Relaxed structures from a DFT study of (CH3)3CNH2 adsorbed on Si-terminated tetragonal WSi2(112)

They can include metastable forms and reference structures, such as a clean host or a free molecule. Learned potentials proposed many of the starting structures, and made any amorphous part.

A slab (C4H11NSi60W24), relaxed in rev-vdW-DF2 with the first 48 atoms held:
100
Lattice="12.8777 0 0 -3.2607 9.6582 0 0 0 27.5" pbc="T T F"
Si 3.079 3.092 6
Si 9.518 3.092 6
Si -0.154 6.311 6
Si 6.285 6.311 6
Si 3.051 9.531 6
Si 9.49 9.531 6
Si 5.51 2.3 6.67
Si 11.949 2.3 6.67
Si 2.276 5.519 6.67
Si 8.715 5.519 6.67
Si -0.957 8.739 6.67
Si 5.482 8.739 6.67
W 1.479 1.485 7.322
W 7.918 1.485 7.322
W 4.685 4.705 7.322
W 11.124 4.705 7.322
W 1.451 7.924 7.322
W 7.89 7.924 7.322
Si 3.887 0.671 7.973
Si 10.326 0.671 7.973
Si 0.654 3.89 7.973
Si 7.093 3.89 7.973
Si 3.86 7.109 7.973
Si 10.299 7.109 7.973
Si 3.085 3.098 8.643
Si 9.524 3.098 8.643
Si -0.148 6.317 8.643
Si 6.29 6.317 8.643
Si 3.057 9.537 8.643
Si 9.496 9.537 8.643
W 5.493 2.283 9.294
W 11.932 2.283 9.294
W 2.26 5.503 9.294
W 8.699 5.503 9.294
W -0.973 8.722 9.294
W 5.465 8.722 9.294
Si 1.462 1.468 9.946
Si 7.901 1.468 9.946
Si 4.668 4.688 9.946
Si 11.107 4.688 9.946
Si 1.435 7.907 9.946
Si 7.874 7.907 9.946
Si 3.893 0.676 10.616
Si 10.332 0.676 10.616
Si 0.66 3.896 10.616
Si 7.099 3.896 10.616
Si 3.866 7.115 10.616
Si 10.304 7.115 10.616
W 3.075 3.089 11.271
W 9.519 3.091 11.285
W -0.153 6.305 11.268
W 6.283 6.311 11.275
W 3.05 9.529 11.27
W 9.486 9.53 11.272
Si 5.498 2.297 11.88
Si 11.944 2.292 11.884
Si 2.27 5.517 11.883
Si 8.705 5.528 11.852
Si -0.957 8.74 11.879
Si 5.477 8.737 11.886
Si 11.129 4.682 12.725
Si 1.467 1.451 12.756
Si 7.901 1.451 12.754
Si 4.663 4.67 12.764
Si 1.435 7.891 12.767
Si 7.875 7.892 12.766
W 3.918 0.704 13.184
W 10.358 0.701 13.189
W 0.68 3.923 13.182
W 7.118 3.923 13.174
W 3.889 7.143 13.179
W 10.328 7.133 13.177
Si 9.516 3.043 13.883
Si 3.086 3.054 13.887
Si -0.15 6.27 13.885
Si 6.286 6.262 13.881
Si 3.062 9.488 13.884
Si 9.497 9.47 13.887
Si -0.7 2.187 14.387
Si 5.731 2.211 14.381
Si 2.466 5.443 14.394
Si 8.973 5.376 14.387
Si 5.692 8.641 14.404
Si -0.771 8.662 14.375
H -1.658 4.931 16.215
N 8.498 5.271 16.329
H 8.074 4.333 16.408
H 7.715 5.936 16.438
H 10.287 7.295 16.511
H 10.478 3.567 17.091
C 10.735 4.636 17.158
C 9.503 5.491 17.446
C 9.849 6.978 17.468
H 8.954 7.594 17.659
H -1.411 4.761 17.97
H -2.301 7.177 18.268
H 8.565 3.994 18.73
C 8.833 5.062 18.754
H 7.922 5.648 18.947
H 9.522 5.218 19.596

A slab (C4H11NSi60W24), relaxed in rev-vdW-DF2 with the first 48 atoms held:
100
Lattice="12.8777 0 0 -3.2607 9.6582 0 0 0 27.5" pbc="T T F"
Si 3.079 3.092 6
Si 9.518 3.092 6
Si -0.154 6.311 6
Si 6.285 6.311 6
Si 3.051 9.531 6
Si 9.49 9.531 6
Si 5.51 2.3 6.67
Si 11.949 2.3 6.67
Si 2.276 5.519 6.67
Si 8.715 5.519 6.67
Si -0.957 8.739 6.67
Si 5.482 8.739 6.67
W 1.479 1.485 7.322
W 7.918 1.485 7.322
W 4.685 4.705 7.322
W 11.124 4.705 7.322
W 1.451 7.924 7.322
W 7.89 7.924 7.322
Si 3.887 0.671 7.973
Si 10.326 0.671 7.973
Si 0.654 3.89 7.973
Si 7.093 3.89 7.973
Si 3.86 7.109 7.973
Si 10.299 7.109 7.973
Si 3.085 3.098 8.643
Si 9.524 3.098 8.643
Si -0.148 6.317 8.643
Si 6.29 6.317 8.643
Si 3.057 9.537 8.643
Si 9.496 9.537 8.643
W 5.493 2.283 9.294
W 11.932 2.283 9.294
W 2.26 5.503 9.294
W 8.699 5.503 9.294
W -0.973 8.722 9.294
W 5.465 8.722 9.294
Si 1.462 1.468 9.946
Si 7.901 1.468 9.946
Si 4.668 4.688 9.946
Si 11.107 4.688 9.946
Si 1.435 7.907 9.946
Si 7.874 7.907 9.946
Si 3.893 0.676 10.616
Si 10.332 0.676 10.616
Si 0.66 3.896 10.616
Si 7.099 3.896 10.616
Si 3.866 7.115 10.616
Si 10.304 7.115 10.616
W 3.08 3.091 11.285
W 9.513 3.089 11.271
W -0.156 6.311 11.275
W 6.285 6.306 11.268
W 3.047 9.53 11.271
W 9.489 9.529 11.27
Si 5.506 2.292 11.884
Si 11.936 2.297 11.88
Si 2.267 5.528 11.852
Si 8.709 5.518 11.883
Si -0.962 8.737 11.886
Si 5.482 8.74 11.879
Si 4.69 4.683 12.727
Si 1.462 1.452 12.755
Si 7.904 1.452 12.757
Si 11.101 4.671 12.764
Si 1.436 7.893 12.767
Si 7.873 7.892 12.767
W 3.919 0.702 13.189
W 10.356 0.704 13.184
W 0.678 3.923 13.174
W 7.119 3.923 13.182
W 3.889 7.133 13.177
W 10.328 7.143 13.179
Si 3.077 3.046 13.885
Si 9.524 3.054 13.887
Si -0.154 6.264 13.88
Si 6.289 6.272 13.883
Si 3.058 9.475 13.885
Si 9.501 9.489 13.884
Si -0.71 2.213 14.381
Si 5.729 2.196 14.392
Si 2.523 5.383 14.388
Si 8.902 5.445 14.395
Si -0.752 8.645 14.404
Si 5.664 8.663 14.377
H 4.779 5.128 16.229
N 2.046 5.264 16.329
H 1.694 4.297 16.42
H 1.213 5.867 16.424
H 3.664 7.423 16.488
H 4.145 3.727 17.131
C 4.318 4.814 17.178
C 3.022 5.576 17.449
C 3.248 7.087 17.449
H 2.305 7.631 17.626
H 5.036 5.011 17.987
H 3.954 7.356 18.247
H 2.194 4.031 18.752
C 2.379 5.117 18.759
H 1.423 5.634 18.937
H 3.048 5.341 19.602

A slab (C4H11NSi60W24), relaxed in rev-vdW-DF2 with the first 48 atoms held:
100
Lattice="12.8777 0 0 -3.2607 9.6582 0 0 0 27.5" pbc="T T F"
Si 3.079 3.092 6
Si 9.518 3.092 6
Si -0.154 6.311 6
Si 6.285 6.311 6
Si 3.051 9.531 6
Si 9.49 9.531 6
Si 5.51 2.3 6.67
Si 11.949 2.3 6.67
Si 2.276 5.519 6.67
Si 8.715 5.519 6.67
Si -0.957 8.739 6.67
Si 5.482 8.739 6.67
W 1.479 1.485 7.322
W 7.918 1.485 7.322
W 4.685 4.705 7.322
W 11.124 4.705 7.322
W 1.451 7.924 7.322
W 7.89 7.924 7.322
Si 3.887 0.671 7.973
Si 10.326 0.671 7.973
Si 0.654 3.89 7.973
Si 7.093 3.89 7.973
Si 3.86 7.109 7.973
Si 10.299 7.109 7.973
Si 3.085 3.098 8.643
Si 9.524 3.098 8.643
Si -0.148 6.317 8.643
Si 6.29 6.317 8.643
Si 3.057 9.537 8.643
Si 9.496 9.537 8.643
W 5.493 2.283 9.294
W 11.932 2.283 9.294
W 2.26 5.503 9.294
W 8.699 5.503 9.294
W -0.973 8.722 9.294
W 5.465 8.722 9.294
Si 1.462 1.468 9.946
Si 7.901 1.468 9.946
Si 4.668 4.688 9.946
Si 11.107 4.688 9.946
Si 1.435 7.907 9.946
Si 7.874 7.907 9.946
Si 3.893 0.676 10.616
Si 10.332 0.676 10.616
Si 0.66 3.896 10.616
Si 7.099 3.896 10.616
Si 3.866 7.115 10.616
Si 10.304 7.115 10.616
W 3.074 3.089 11.271
W 9.519 3.091 11.285
W -0.154 6.306 11.268
W 6.283 6.311 11.274
W 3.05 9.529 11.27
W 9.486 9.53 11.271
Si 5.497 2.297 11.88
Si 11.945 2.292 11.884
Si 2.27 5.518 11.883
Si 8.705 5.528 11.852
Si -0.957 8.74 11.879
Si 5.476 8.737 11.886
Si 11.128 4.683 12.726
Si 1.466 1.452 12.757
Si 7.901 1.452 12.755
Si 4.662 4.67 12.764
Si 1.434 7.892 12.767
Si 7.875 7.893 12.766
W 3.917 0.704 13.184
W 10.357 0.702 13.189
W 0.68 3.923 13.182
W 7.117 3.923 13.174
W 3.889 7.143 13.179
W 10.327 7.133 13.177
Si 9.516 3.046 13.885
Si 3.085 3.054 13.887
Si -0.15 6.271 13.883
Si 6.285 6.264 13.879
Si 3.062 9.489 13.884
Si 9.497 9.475 13.885
Si -0.709 2.195 14.391
Si 5.728 2.213 14.381
Si 2.463 5.445 14.395
Si 8.962 5.382 14.388
Si 5.687 8.645 14.404
Si -0.775 8.663 14.377
H -1.668 5.096 16.236
N 8.477 5.266 16.327
H 8.114 4.303 16.414
H 7.651 5.878 16.42
H 10.124 7.404 16.494
H 10.553 3.701 17.133
C 10.74 4.786 17.183
C 9.454 5.564 17.45
C 9.7 7.072 17.453
H 8.764 7.628 17.628
H -1.42 4.971 17.995
H -2.471 7.33 18.254
H 8.602 4.029 18.749
C 8.8 5.112 18.758
H 7.85 5.641 18.933
H 9.468 5.327 19.604

A slab (C4H11NSi60W24), relaxed in rev-vdW-DF2 with the first 48 atoms held:
100
Lattice="12.8777 0 0 -3.2607 9.6582 0 0 0 27.5" pbc="T T F"
Si 3.079 3.092 6
Si 9.518 3.092 6
Si -0.154 6.311 6
Si 6.285 6.311 6
Si 3.051 9.531 6
Si 9.49 9.531 6
Si 5.51 2.3 6.67
Si 11.949 2.3 6.67
Si 2.276 5.519 6.67
Si 8.715 5.519 6.67
Si -0.957 8.739 6.67
Si 5.482 8.739 6.67
W 1.479 1.485 7.322
W 7.918 1.485 7.322
W 4.685 4.705 7.322
W 11.124 4.705 7.322
W 1.451 7.924 7.322
W 7.89 7.924 7.322
Si 3.887 0.671 7.973
Si 10.326 0.671 7.973
Si 0.654 3.89 7.973
Si 7.093 3.89 7.973
Si 3.86 7.109 7.973
Si 10.299 7.109 7.973
Si 3.085 3.098 8.643
Si 9.524 3.098 8.643
Si -0.148 6.317 8.643
Si 6.29 6.317 8.643
Si 3.057 9.537 8.643
Si 9.496 9.537 8.643
W 5.493 2.283 9.294
W 11.932 2.283 9.294
W 2.26 5.503 9.294
W 8.699 5.503 9.294
W -0.973 8.722 9.294
W 5.465 8.722 9.294
Si 1.462 1.468 9.946
Si 7.901 1.468 9.946
Si 4.668 4.688 9.946
Si 11.107 4.688 9.946
Si 1.435 7.907 9.946
Si 7.874 7.907 9.946
Si 3.893 0.676 10.616
Si 10.332 0.676 10.616
Si 0.66 3.896 10.616
Si 7.099 3.896 10.616
Si 3.866 7.115 10.616
Si 10.304 7.115 10.616
W 3.073 3.094 11.264
W 9.515 3.09 11.27
W -0.156 6.308 11.274
W 6.282 6.311 11.271
W 3.052 9.527 11.268
W 9.491 9.533 11.284
Si -0.943 8.725 11.849
Si 5.511 2.302 11.881
Si 11.94 2.297 11.887
Si 2.273 5.516 11.885
Si 8.709 5.509 11.882
Si 5.476 8.734 11.884
Si 1.46 1.496 12.722
Si 7.885 1.466 12.764
Si 4.654 4.688 12.77
Si 11.088 4.686 12.762
Si 1.42 7.908 12.787
Si 7.855 7.903 12.757
W 3.911 0.703 13.175
W 10.36 0.7 13.185
W 0.687 3.914 13.181
W 7.123 3.919 13.187
W 3.888 7.14 13.183
W 10.33 7.13 13.172
Si 3.052 3.099 13.875
Si 9.478 3.1 13.883
Si -0.191 6.313 13.882
Si 6.248 6.318 13.887
Si 3.009 9.533 13.883
Si 9.441 9.524 13.876
Si 5.462 2.432 14.386
Si 11.86 2.498 14.401
Si 2.23 5.659 14.405
Si 8.65 5.712 14.39
Si 5.425 8.904 14.4
Si -1.108 8.993 14.375
H 1.502 1.56 16.199
N -0.941 8.582 16.329
H -1.278 7.611 16.426
H 0.083 8.544 16.447
H 9.333 9.442 16.575
H 3.081 1.44 17.022
C 2.002 1.246 17.128
C -1.535 9.435 17.441
C -3.034 9.148 17.505
H 9.646 8.078 17.682
H 1.618 1.871 17.947
H 12.658 0.063 18.329
C -0.85 9.015 18.744
H 0.234 9.206 18.701
H -1.012 7.947 18.954
H -1.261 9.592 19.585
